Relaxed structures from a DFT study of interstitial H in amorphous In-Ga-Zn oxide (In:Ga:Zn = 2:3:1)

They can include metastable forms and reference structures, such as a clean host or a free molecule. Learned potentials proposed many of the starting structures, and made any amorphous part.

A periodic cell (Ga36HIn24O102Zn12, charge +1), relaxed in r2SCAN:
175
Lattice="12.983 0 0 0 12.983 0 0 0 12.983" pbc="T T T"
O 0.091 4.31 0.112
Ga 8.896 4.41 0.11
O 2.871 11.656 0.086
In 2.077 9.694 0.248
Ga 4.81 12.096 0.161
O 6.597 12.287 0.524
Ga 9.887 8.945 0.602
O 5.31 9.978 0.57
In 7.579 1.069 0.785
Ga 6.183 6.245 0.845
Ga 4.927 3.287 0.97
Zn 1.75 3.511 1.043
Ga 11.891 5.423 0.989
Zn 7.195 10.54 1.02
O 0.249 12.832 1.022
O 11.602 2.201 1.242
O 12.624 7.139 1.158
O 4.284 0.469 1.404
O 8.747 3.081 1.398
O 11.21 9.788 1.62
In 2.274 12.944 1.615
O 5.802 4.748 1.82
O 9.303 0.209 1.94
O 3.055 8.876 1.92
In 2.078 6.837 2.017
O 6.296 7.624 2.001
O 9.22 7.983 2.028
Ga 4.878 8.81 2.025
O 0.701 10.011 1.971
Ga 10.071 1.901 2.089
Zn 12.164 11.435 2.073
O 1.617 1.885 2.322
Ga 12.791 1.419 2.366
Ga 12.311 8.498 2.437
O 1.531 4.827 2.479
O 4.241 2.86 2.634
O 6.851 1.674 2.743
O 11.503 5.188 2.768
Ga 5.148 1.07 2.948
O 7.833 10.606 2.908
O 3.716 6.587 3.269
Ga 9.101 11.988 3.313
O 12.119 0.02 3.365
In 7.803 3.428 3.423
O 2.495 11.812 3.42
O 8.393 5.403 3.534
O 0.808 7.795 3.457
Ga 9.392 9.124 3.468
Ga 1.689 10.083 3.532
Ga 0.092 4.633 3.568
Zn 7.182 6.935 3.597
In 4.667 4.769 3.661
O 5.405 12.162 3.729
O 9.789 2.439 3.846
O 5.236 9.293 3.785
O 12.579 2.859 3.873
H 11.616 2.908 4.036
In 10.184 6.286 4.027
O 11.126 8.196 3.994
O 10.214 10.704 4.001
Zn 2.518 2.322 4.08
Ga 6.385 10.678 4.072
O 4.096 1.133 4.544
O 8.336 8.128 4.7
O 0.297 10.742 4.737
Ga 3.8 12.257 4.658
O 8.5 12.907 4.793
O 6.255 3.791 4.867
O 5.766 6.366 4.971
In 4.143 7.847 4.961
O 2.485 9.194 4.955
O 0.484 5.526 5.133
O 3.431 3.812 5.154
Ga 1.04 7.4 5.239
Ga 9.708 1.244 5.264
Zn 11.577 9.872 5.3
In 0.026 12.836 5.281
O 1.412 1.416 5.501
O 10.827 5.224 5.71
O 6.941 10.627 5.825
In 5.182 2.297 6.031
O 11.129 0.435 6.087
O 2.583 6.814 6.129
O 0.043 8.522 6.347
O 3.466 11.658 6.341
Ga 7.537 12.294 6.318
O 8.92 2.473 6.38
Ga 2.808 5.009 6.407
Ga 6.286 5.184 6.414
In 7.113 8.427 6.388
O 6.487 0.787 6.644
Ga 12.636 4.799 6.635
In 1.6 10.229 6.604
Ga 10.027 3.897 6.707
O 5.037 8.534 6.791
O 10.669 10.574 6.954
O 11.743 3.257 7.124
Ga 1.783 2.152 7.155
O 0.493 11.863 7.165
O 1.493 4.029 7.267
O 7.309 6.494 7.266
O 3.616 1.681 7.387
O 4.382 5.408 7.412
O 6.245 3.523 7.475
Ga 10.624 12.339 7.546
O 8.772 12.667 7.657
Ga 3.794 12.866 7.803
O 12.809 6.128 7.921
O 10.411 7.884 7.926
Ga 12.241 7.877 7.91
Zn 4.566 10.202 7.872
In 7.854 1.687 8.08
O 9.26 4.652 8.111
O 7.983 9.202 8.139
O 2.748 9.323 8.129
Zn 9.075 6.521 8.197
Ga 9.79 9.597 8.223
In 4.049 7.404 8.402
O 5.291 11.935 8.391
O 0.852 1.499 8.58
In 11.809 2.116 8.895
Ga 0.682 12.615 8.865
O 11.661 12.955 8.928
O 2.587 12.281 9.017
In 5.04 4.184 9.083
O 12.767 9.114 9.168
O 9.639 2.086 9.323
O 5.235 9.081 9.451
In 0.655 5.418 9.679
Ga 7.069 9.448 9.691
O 6.797 1.132 9.8
O 2.312 7.047 9.76
Zn 8.867 4.111 9.853
O 9.977 10.34 9.862
O 4.942 6.155 9.983
In 1.727 9.063 9.965
Ga 6.019 12.465 10.015
O 12.46 3.739 10.089
O 6.87 4.187 10.222
O 4.33 2.682 10.342
O 9.08 6.233 10.274
O 7.234 11.13 10.435
O 2.296 4.546 10.583
O 0.744 11.856 10.632
In 6.971 6.229 10.845
O 12.292 6.506 10.884
In 11.748 9.88 10.915
Zn 2.845 11.822 10.905
Zn 6.202 2.456 11.062
O 7.102 8.297 11.143
Ga 9.758 1.737 11.155
Ga 2.843 2.959 11.345
O 4.699 12.401 11.306
O 11.621 1.618 11.386
Ga 10.503 6.615 11.37
O 3.207 9.652 11.366
In 3.337 6.09 11.524
In 9.083 11.495 11.469
O 9.242 3.42 11.619
In 5.131 8.909 11.68
Ga 12.77 3.073 11.773
O 0.571 9.246 11.829
O 8.773 0.52 12.03
O 1.38 2.069 12.033
O 10.667 8.329 12.03
In 12.634 12.902 12.033
O 11.127 11.505 12.065
Zn 0.249 7.373 12.302
O 4.99 6.933 12.571
O 7.553 5.626 12.798
O 6.162 2.412 12.945
O 2.11 7.065 12.908
O 3.442 3.847 12.961
O 10.359 5.568 12.968
O 8.678 10.144 12.966

A periodic cell (Ga36HIn24O102Zn12, charge +1), relaxed in HSE06:
175
Lattice="12.983 0 0 0 12.983 0 0 0 12.983" pbc="T T T"
O 0.074 4.275 0.129
Ga 8.885 4.405 0.11
O 2.886 11.66 0.099
Ga 4.809 12.11 0.16
In 2.084 9.713 0.251
O 6.588 12.293 0.52
Ga 9.9 8.98 0.606
O 5.33 9.964 0.56
In 7.577 1.06 0.772
Ga 6.163 6.226 0.845
Ga 4.932 3.26 0.977
Ga 11.882 5.405 0.985
Zn 7.203 10.548 1.007
O 0.266 12.836 0.998
Zn 1.759 3.523 1.052
O 12.588 7.124 1.159
O 11.584 2.177 1.271
O 4.281 0.468 1.415
O 8.747 3.084 1.403
O 11.249 9.782 1.619
In 2.278 12.951 1.615
O 5.794 4.729 1.817
O 3.079 8.83 1.854
O 9.286 0.207 1.96
In 2.095 6.838 2.021
O 6.289 7.593 2.003
O 9.199 8.026 2.003
Ga 4.89 8.793 2.005
O 0.738 10.02 1.973
Ga 10.053 1.892 2.109
Zn 12.202 11.432 2.06
O 1.616 1.882 2.317
Ga 12.796 1.412 2.366
Ga 12.298 8.471 2.441
O 1.519 4.84 2.483
O 4.244 2.853 2.643
O 6.848 1.676 2.716
O 11.496 5.166 2.763
O 7.801 10.621 2.907
Ga 5.158 1.06 2.954
O 3.725 6.574 3.26
Ga 9.078 11.971 3.315
O 12.164 0.003 3.36
In 7.795 3.432 3.398
O 0.805 7.799 3.445
O 2.475 11.852 3.436
O 8.4 5.403 3.542
Ga 9.367 9.097 3.476
Ga 0.084 4.619 3.56
Zn 7.176 6.928 3.607
Ga 1.664 10.127 3.555
In 4.67 4.761 3.66
O 5.386 12.153 3.734
O 5.228 9.276 3.767
O 9.765 2.435 3.862
O 12.576 2.851 3.875
H 11.617 2.898 4.036
In 10.2 6.232 4.044
O 11.098 8.151 3.984
O 10.184 10.675 3.994
Zn 2.551 2.319 4.077
Ga 6.36 10.667 4.069
O 4.134 1.141 4.562
O 8.282 8.156 4.702
O 0.275 10.74 4.747
Ga 3.792 12.274 4.668
O 6.277 3.777 4.838
O 8.506 12.899 4.8
In 4.12 7.848 4.946
O 2.5 9.243 4.939
O 5.737 6.345 4.969
O 0.41 5.53 5.124
O 3.453 3.83 5.162
Ga 0.988 7.37 5.218
Ga 9.705 1.239 5.273
Zn 11.554 9.873 5.291
In 0.041 12.837 5.279
O 1.428 1.403 5.486
O 10.801 5.205 5.738
O 6.914 10.642 5.824
In 5.215 2.309 6.042
O 2.552 6.809 6.042
O 11.134 0.409 6.061
O 0.041 8.509 6.345
O 3.477 11.666 6.346
Ga 7.534 12.296 6.31
O 8.948 2.435 6.438
Ga 2.812 5.027 6.405
Ga 6.305 5.206 6.384
In 7.096 8.448 6.398
In 1.598 10.21 6.599
O 6.53 0.813 6.673
Ga 10.023 3.882 6.746
Ga 12.639 4.786 6.652
O 5.023 8.531 6.779
O 10.681 10.557 6.964
Ga 1.8 2.155 7.129
O 11.739 3.257 7.15
O 1.486 4.022 7.214
O 7.327 6.512 7.226
O 0.515 11.852 7.155
O 3.627 1.681 7.365
O 6.176 3.616 7.435
O 4.3 5.481 7.47
Ga 10.655 12.324 7.53
O 8.794 12.62 7.646
Ga 3.801 12.877 7.798
O 12.822 6.12 7.937
O 10.419 7.881 7.94
Ga 12.247 7.87 7.913
Zn 4.554 10.217 7.853
In 7.934 1.589 8.127
O 9.254 4.651 8.134
O 7.982 9.202 8.143
O 2.735 9.326 8.134
Zn 9.072 6.52 8.198
Ga 9.789 9.589 8.228
In 4.052 7.437 8.427
O 5.293 11.95 8.393
O 0.862 1.499 8.545
Ga 0.705 12.622 8.849
In 11.834 2.111 8.9
O 11.684 12.962 8.902
O 2.6 12.296 9.009
In 5.039 4.249 9.074
O 12.774 9.088 9.187
O 9.67 2.066 9.348
O 5.23 9.107 9.446
In 0.635 5.432 9.712
Ga 7.059 9.465 9.688
O 6.806 1.133 9.81
O 2.315 7.069 9.774
Zn 8.848 4.117 9.869
O 9.988 10.331 9.861
O 4.953 6.196 10.003
In 1.73 9.069 9.976
Ga 6.02 12.468 10.017
O 12.48 3.726 10.092
O 6.857 4.219 10.214
O 4.329 2.748 10.316
O 9.07 6.245 10.29
O 7.254 11.146 10.417
O 2.276 4.583 10.618
O 0.772 11.888 10.625
In 6.973 6.245 10.863
O 12.278 6.5 10.912
In 11.742 9.846 10.916
Zn 2.85 11.851 10.902
Zn 6.186 2.487 11.045
O 7.079 8.31 11.132
Ga 9.784 1.741 11.18
Ga 2.854 2.991 11.342
O 4.703 12.409 11.306
O 11.64 1.611 11.405
Ga 10.49 6.616 11.388
O 3.208 9.641 11.374
In 3.33 6.126 11.516
In 9.102 11.498 11.454
O 9.222 3.408 11.625
In 5.125 8.905 11.684
Ga 12.801 3.058 11.768
O 0.58 9.254 11.835
O 8.802 0.51 12.038
O 1.406 2.069 11.995
O 10.658 8.332 12.035
O 11.148 11.491 12.03
In 12.64 12.884 12.021
Zn 0.248 7.384 12.322
O 4.98 6.937 12.576
O 7.537 5.615 12.8
O 6.161 2.396 12.934
O 2.087 7.009 12.918
O 3.449 3.814 12.975
O 10.349 5.553 12.968
O 8.705 10.184 12.966

A periodic cell (Ga36HIn24O102Zn12, charge +1), relaxed in r2SCAN:
175
Lattice="12.983 0 0 0 12.983 0 0 0 12.983" pbc="T T T"
O 0.028 4.291 0.1
Ga 8.919 4.444 0.074
O 2.88 11.608 0.118
Ga 4.801 12.091 0.189
In 2.026 9.667 0.253
Ga 9.92 8.944 0.516
O 5.327 10.002 0.542
O 6.573 12.319 0.62
In 7.588 1.105 0.758
Ga 6.194 6.268 0.811
Ga 4.941 3.311 0.955
Zn 1.686 3.508 0.972
Ga 11.882 5.436 0.983
Zn 7.219 10.563 0.992
O 0.272 12.462 1.012
O 12.697 7.131 1.11
O 11.686 2.095 1.325
O 8.781 3.091 1.345
O 4.228 0.466 1.422
O 11.278 9.752 1.495
In 2.193 12.96 1.588
O 5.794 4.784 1.798
O 3.076 8.774 1.817
O 9.317 0.244 1.91
In 2.119 6.807 1.968
O 6.304 7.669 1.951
O 9.27 8.012 1.987
Ga 4.88 8.838 1.979
Ga 10.095 1.941 2.097
O 0.699 9.737 2.188
Zn 12.051 11.431 2.167
O 1.629 1.894 2.314
O 1.633 4.801 2.424
Ga 12.287 8.426 2.404
O 4.299 2.895 2.645
O 6.835 1.709 2.709
Ga 12.793 1.72 2.706
O 11.556 5.282 2.772
Ga 5.147 1.066 2.929
O 7.856 10.626 2.912
O 8.382 5.448 3.337
O 3.717 6.598 3.312
Ga 9.069 12.065 3.294
In 7.802 3.47 3.371
Ga 9.437 9.205 3.387
O 2.535 11.834 3.412
O 12.35 0.119 3.477
Zn 7.233 6.997 3.518
Ga 0.23 5.011 3.616
O 0.635 7.093 3.623
Ga 1.628 10.256 3.646
In 4.733 4.831 3.672
O 5.168 9.364 3.743
O 9.68 2.448 3.824
O 10.344 10.824 3.795
O 5.45 12.22 3.784
Zn 2.665 2.563 3.855
O 12.695 3.116 3.929
In 10.147 6.335 3.96
O 11.156 8.294 3.963
Ga 6.389 10.685 4.061
O 4.009 1.164 4.52
O 8.394 8.19 4.636
Ga 3.825 12.291 4.662
O 8.51 12.919 4.816
O 6.277 3.842 4.86
O 5.87 6.462 4.936
In 4.181 7.856 4.945
O 2.355 9.099 4.906
O 0.307 10.84 4.866
O 3.493 3.808 5.176
Ga 9.651 1.334 5.285
Ga 1.159 7.564 5.308
Zn 11.556 9.914 5.276
O 0.847 4.912 5.412
In 0.005 12.918 5.444
O 10.765 5.395 5.648
Ga 0.038 3.247 5.723
O 6.952 10.613 5.806
O 1.181 1.77 5.916
In 5.154 2.317 6.001
O 11.061 0.467 6.098
O 2.609 6.835 6.203
Ga 2.624 4.978 6.349
In 7.159 8.371 6.346
O 3.419 11.638 6.31
Ga 7.504 12.294 6.31
O 8.957 2.595 6.424
Ga 6.287 5.199 6.387
O 0.044 8.613 6.36
O 6.464 0.797 6.589
Ga 10.151 4.025 6.644
In 1.582 10.279 6.69
O 5.072 8.524 6.758
O 10.618 10.615 6.898
O 11.778 3.142 7.025
H 12.284 5.736 7.141
O 7.423 6.436 7.216
O 0.551 11.966 7.24
O 4.493 5.424 7.283
O 3.701 1.564 7.442
O 6.278 3.475 7.454
Ga 1.979 2.203 7.62
Ga 10.547 12.369 7.558
O 8.709 12.686 7.668
O 1.956 4.049 7.817
O 12.833 6.228 7.784
Ga 3.8 12.754 7.832
O 10.424 7.939 7.934
Ga 12.238 7.975 7.927
Zn 4.613 10.123 7.896
In 7.804 1.74 8.048
O 7.965 9.197 8.117
O 2.766 9.31 8.107
O 9.685 4.697 8.225
Zn 9.149 6.502 8.188
Ga 9.76 9.633 8.198
In 4.028 7.326 8.311
O 5.316 11.864 8.381
O 0.87 1.516 8.875
In 11.742 2.115 8.874
O 11.637 12.971 8.903
In 5.021 4.182 8.995
Ga 0.661 12.628 8.985
O 12.826 9.213 9.138
O 2.582 12.233 9.069
O 9.596 2.059 9.317
O 5.229 9.001 9.44
In 0.704 5.266 9.45
O 2.3 6.973 9.646
Ga 7.054 9.413 9.678
O 6.731 1.134 9.76
Zn 8.883 4.121 9.807
O 10.017 10.409 9.806
O 4.904 6.107 9.948
O 12.396 3.73 10.036
In 1.76 8.985 9.961
Ga 6.013 12.452 10.017
O 6.88 4.181 10.138
O 4.277 2.738 10.303
O 9.057 6.264 10.256
O 7.218 11.102 10.42
O 12.328 6.484 10.718
O 0.687 11.855 10.709
O 2.106 4.543 10.785
In 6.955 6.212 10.812
In 11.792 9.953 10.902
Zn 6.168 2.478 11.018
Zn 2.834 11.77 10.959
O 7.092 8.28 11.138
Ga 9.733 1.746 11.151
Ga 10.552 6.613 11.272
O 4.704 12.383 11.324
O 11.591 1.634 11.427
Ga 2.824 2.957 11.369
O 3.197 9.636 11.355
In 9.069 11.498 11.425
In 3.32 6.064 11.478
O 9.23 3.438 11.588
Ga 12.774 3.092 11.715
In 5.12 8.892 11.672
O 0.572 9.197 11.816
O 10.696 8.336 11.936
O 8.72 0.52 11.991
O 11.075 11.534 12.042
O 1.36 2.064 12.094
In 12.58 12.93 12.137
Zn 0.265 7.277 12.196
O 4.989 6.911 12.528
O 7.545 5.621 12.764
O 2.11 7.05 12.846
O 6.15 2.424 12.908
O 10.378 5.608 12.918
O 8.674 10.131 12.923
O 3.45 3.82 12.968

A periodic cell (Ga36HIn24O102Zn12, charge +1), relaxed in HSE06:
175
Lattice="12.983 0 0 0 12.983 0 0 0 12.983" pbc="T T T"
O 0.017 4.27 0.11
Ga 8.908 4.436 0.08
O 2.888 11.601 0.128
In 2.049 9.665 0.238
Ga 4.796 12.098 0.181
Ga 9.918 8.966 0.533
O 5.333 9.989 0.535
O 6.565 12.323 0.6
In 7.585 1.094 0.755
Ga 6.178 6.263 0.809
Ga 4.95 3.304 0.956
Zn 1.699 3.51 0.968
Ga 11.882 5.425 0.986
Zn 7.22 10.571 0.988
O 0.288 12.494 0.973
O 12.668 7.128 1.11
O 4.225 0.46 1.426
O 11.662 2.089 1.361
O 8.772 3.09 1.353
O 11.274 9.757 1.528
In 2.198 12.961 1.585
O 5.783 4.784 1.796
O 3.078 8.767 1.796
O 9.298 0.24 1.938
In 2.127 6.808 1.972
O 6.282 7.647 1.959
O 9.238 8.039 1.979
Ga 4.879 8.835 1.975
Ga 10.072 1.934 2.117
Zn 12.111 11.424 2.117
O 0.698 9.743 2.188
O 1.63 1.889 2.308
O 1.628 4.812 2.415
Ga 12.286 8.416 2.414
O 4.303 2.896 2.643
O 6.826 1.715 2.691
Ga 12.797 1.71 2.705
O 11.57 5.277 2.776
Ga 5.148 1.065 2.927
O 7.822 10.637 2.91
O 8.389 5.44 3.349
O 3.714 6.593 3.309
Ga 9.051 12.043 3.308
In 7.789 3.468 3.367
Ga 9.417 9.177 3.406
O 2.523 11.844 3.411
O 12.401 0.093 3.465
Zn 7.229 6.986 3.527
Ga 0.238 4.995 3.611
O 0.639 7.113 3.607
Ga 1.62 10.265 3.647
In 4.731 4.83 3.67
O 5.157 9.357 3.739
O 9.649 2.446 3.839
Zn 2.679 2.56 3.85
O 10.283 10.785 3.849
O 5.435 12.217 3.784
O 12.702 3.104 3.929
In 10.159 6.292 3.966
O 11.133 8.254 3.956
Ga 6.37 10.681 4.065
O 4.026 1.172 4.522
O 8.346 8.204 4.646
Ga 3.815 12.303 4.654
O 6.274 3.832 4.849
O 8.497 12.92 4.818
O 5.844 6.437 4.929
In 4.179 7.846 4.94
O 2.358 9.111 4.899
O 0.302 10.832 4.872
O 3.495 3.824 5.173
Ga 9.633 1.33 5.294
Ga 1.165 7.582 5.288
Zn 11.538 9.923 5.272
O 0.83 4.908 5.407
In 0.005 12.913 5.439
Ga 0.032 3.242 5.722
O 10.742 5.374 5.657
O 6.929 10.629 5.811
O 1.168 1.764 5.913
In 5.165 2.326 6.006
O 11.056 0.449 6.066
O 2.604 6.833 6.166
Ga 2.617 4.984 6.346
O 3.417 11.648 6.299
Ga 7.496 12.303 6.308
Ga 6.271 5.21 6.387
In 7.149 8.383 6.359
O 0.052 8.608 6.36
O 8.968 2.577 6.458
O 6.477 0.817 6.603
Ga 10.151 4.013 6.668
In 1.585 10.283 6.678
O 5.066 8.517 6.753
O 10.629 10.614 6.922
O 11.776 3.126 7.026
H 12.343 5.728 7.155
O 7.418 6.447 7.2
O 0.559 11.963 7.227
O 4.48 5.452 7.304
O 3.698 1.567 7.419
O 6.259 3.506 7.443
Ga 10.555 12.373 7.543
Ga 1.981 2.21 7.602
O 8.718 12.685 7.655
O 1.94 4.05 7.798
O 12.843 6.23 7.82
Ga 3.803 12.763 7.815
O 10.428 7.939 7.93
Ga 12.239 7.975 7.917
Zn 4.6 10.13 7.893
In 7.823 1.714 8.064
O 7.965 9.198 8.117
O 2.752 9.324 8.102
O 9.684 4.699 8.237
Zn 9.146 6.5 8.183
Ga 9.76 9.627 8.203
In 4.047 7.341 8.327
O 5.311 11.874 8.379
O 0.872 1.518 8.85
O 11.647 0 8.879
In 11.755 2.115 8.874
In 5.042 4.218 8.997
O 2.591 12.245 9.047
Ga 0.678 12.639 8.964
O 12.821 9.181 9.16
O 9.612 2.056 9.332
O 5.231 9.018 9.436
In 0.695 5.266 9.479
O 2.328 7.003 9.654
Ga 7.053 9.427 9.675
O 6.741 1.134 9.764
Zn 8.89 4.124 9.824
O 10.007 10.374 9.821
O 12.417 3.711 10.045
O 4.927 6.13 9.956
In 1.763 8.997 9.956
Ga 6.013 12.455 10.012
O 6.887 4.202 10.138
O 4.287 2.781 10.288
O 9.062 6.268 10.27
O 7.23 11.115 10.406
O 0.724 11.887 10.691
O 2.131 4.58 10.779
In 6.969 6.22 10.822
O 12.325 6.466 10.751
In 11.77 9.893 10.906
Zn 2.836 11.794 10.947
Zn 6.166 2.496 11.012
O 7.077 8.286 11.124
Ga 9.749 1.745 11.163
Ga 10.55 6.6 11.298
O 3.203 9.628 11.349
O 4.705 12.385 11.318
O 11.604 1.62 11.447
Ga 2.842 2.993 11.364
In 9.079 11.495 11.42
In 3.323 6.105 11.465
O 9.227 3.427 11.601
Ga 12.788 3.073 11.724
In 5.122 8.893 11.671
O 0.584 9.208 11.814
O 8.751 0.509 12.003
O 10.692 8.322 11.964
O 11.094 11.502 12.011
O 1.39 2.089 12.071
In 12.579 12.898 12.1
Zn 0.27 7.289 12.213
O 4.984 6.924 12.526
O 7.533 5.614 12.768
O 6.155 2.415 12.906
O 10.371 5.589 12.931
O 2.111 7.037 12.858
O 8.685 10.153 12.922
O 3.464 3.812 12.971

A periodic cell (Ga36HIn24O102Zn12, charge +1), relaxed in r2SCAN:
175
Lattice="12.983 0 0 0 12.983 0 0 0 12.983" pbc="T T T"
O 10.378 5.485 0.01
O 2.864 11.65 0.033
O 0.167 4.251 0.053
Ga 8.879 4.367 0.093
Ga 4.796 12.104 0.135
In 2.062 9.708 0.214
O 5.316 9.992 0.532
O 6.587 12.302 0.503
Ga 9.875 8.95 0.594
In 7.583 1.072 0.765
Ga 6.214 6.279 0.806
Ga 4.984 3.357 0.891
Ga 11.961 5.322 0.926
O 0.206 12.718 0.931
Zn 1.841 3.486 1.018
Zn 7.195 10.564 1.008
O 12.551 7.063 1.174
O 4.237 0.462 1.356
O 8.759 3.036 1.377
O 11.645 2.456 1.536
In 2.195 12.953 1.528
O 11.201 9.784 1.623
O 5.861 4.786 1.801
O 9.328 0.184 1.923
O 3.077 8.891 1.875
In 2.132 6.896 1.981
O 6.312 7.655 1.968
O 9.188 8.004 2.019
Ga 4.897 8.844 1.995
O 0.694 9.965 1.958
Zn 12.162 11.467 2.034
Ga 10.08 1.854 2.124
O 1.662 1.874 2.225
O 1.551 4.916 2.342
Ga 12.319 8.487 2.418
O 4.245 2.914 2.511
O 6.811 1.673 2.707
Ga 12.837 1.691 2.683
O 11.534 5.038 2.806
Ga 5.069 1.14 2.873
H 11.116 4.159 2.905
O 7.814 10.623 2.91
O 3.733 6.594 3.271
Ga 9.084 11.993 3.319
O 12.186 0.108 3.373
In 7.772 3.422 3.382
O 0.798 7.739 3.422
Ga 9.402 9.155 3.434
O 2.477 11.824 3.361
O 8.435 5.391 3.496
Zn 7.198 6.921 3.537
Ga 1.679 10.121 3.511
Ga 0.324 4.647 3.633
In 4.638 4.751 3.605
O 5.372 12.215 3.737
O 9.718 2.463 3.84
O 5.233 9.312 3.761
O 11.136 8.204 3.98
O 10.222 10.721 3.99
O 0.159 2.927 4.09
Ga 6.341 10.729 4.061
Zn 2.28 2.341 4.178
In 10.089 6.396 4.196
O 4.024 1.21 4.472
Ga 3.739 12.336 4.617
O 8.421 8.064 4.692
O 0.288 10.739 4.718
O 6.22 3.807 4.823
O 8.509 12.924 4.793
In 4.167 7.853 4.944
O 2.449 9.163 4.92
O 5.822 6.411 4.952
O 3.375 3.838 5.09
O 0.508 5.616 5.162
Ga 1.097 7.47 5.222
Ga 9.718 1.274 5.253
Zn 11.581 9.867 5.302
In 12.972 12.8 5.315
O 1.516 1.184 5.634
O 10.842 5.228 5.711
O 6.964 10.609 5.789
In 5.172 2.285 5.979
O 11.108 0.439 6.108
O 2.618 6.838 6.153
In 7.11 8.382 6.343
O 0.051 8.535 6.34
O 3.448 11.669 6.291
Ga 7.532 12.283 6.301
O 8.924 2.478 6.39
Ga 2.811 5.016 6.381
Ga 6.284 5.176 6.377
O 6.475 0.777 6.608
Ga 12.674 4.769 6.612
In 1.621 10.24 6.594
Ga 10.05 3.888 6.696
O 5.041 8.532 6.778
O 10.64 10.575 6.928
O 11.761 3.24 7.092
Ga 1.808 2.117 7.197
O 1.506 3.996 7.225
O 7.338 6.458 7.237
O 0.421 11.785 7.191
O 3.656 1.695 7.397
O 6.26 3.503 7.427
O 4.405 5.391 7.365
Ga 10.596 12.329 7.556
O 8.746 12.652 7.66
O 10.408 7.861 7.835
Ga 3.805 12.86 7.759
O 12.802 6.09 7.921
Ga 12.24 7.838 7.872
Zn 4.573 10.184 7.877
In 7.844 1.681 8.054
O 9.33 4.645 8.122
O 7.967 9.161 8.098
O 2.746 9.321 8.121
Zn 9.086 6.504 8.196
Ga 9.773 9.563 8.172
In 4.023 7.388 8.376
O 5.296 11.921 8.351
O 0.846 1.476 8.604
In 11.799 2.099 8.85
Ga 0.679 12.586 8.848
O 11.641 12.943 8.94
In 5.053 4.17 9.036
O 2.594 12.285 8.973
O 12.741 9.039 9.168
O 9.654 2.06 9.317
O 5.234 9.058 9.434
In 0.634 5.398 9.689
O 2.3 7.035 9.746
Ga 7.074 9.418 9.66
O 6.813 1.108 9.773
Zn 8.881 4.087 9.838
O 9.929 10.258 9.832
O 4.934 6.133 9.951
In 1.704 9.047 9.956
Ga 6.017 12.45 9.98
O 12.464 3.685 10.076
O 6.884 4.182 10.172
O 4.368 2.662 10.294
O 9.089 6.214 10.271
O 7.22 11.105 10.399
O 2.313 4.522 10.508
O 0.754 11.784 10.577
In 6.969 6.215 10.808
O 12.281 6.449 10.925
In 11.697 9.789 10.883
Zn 2.854 11.809 10.863
Zn 6.235 2.448 11.017
Ga 9.777 1.712 11.148
O 7.102 8.278 11.119
Ga 2.886 2.952 11.288
O 3.196 9.64 11.334
O 4.703 12.392 11.272
Ga 10.491 6.558 11.4
In 9.057 11.469 11.427
O 11.622 1.585 11.502
In 3.336 6.059 11.507
O 9.215 3.383 11.6
Ga 12.846 2.994 11.731
In 5.125 8.905 11.651
O 0.538 9.224 11.824
O 8.781 0.493 12.015
O 1.464 2.027 11.982
O 10.647 8.277 12.045
O 11.088 11.43 12.001
In 12.61 12.794 11.972
Zn 0.231 7.362 12.325
O 4.991 6.931 12.545
O 7.576 5.626 12.765
O 6.209 2.446 12.897
O 3.497 3.919 12.871
O 2.104 7.074 12.873
O 8.662 10.135 12.946
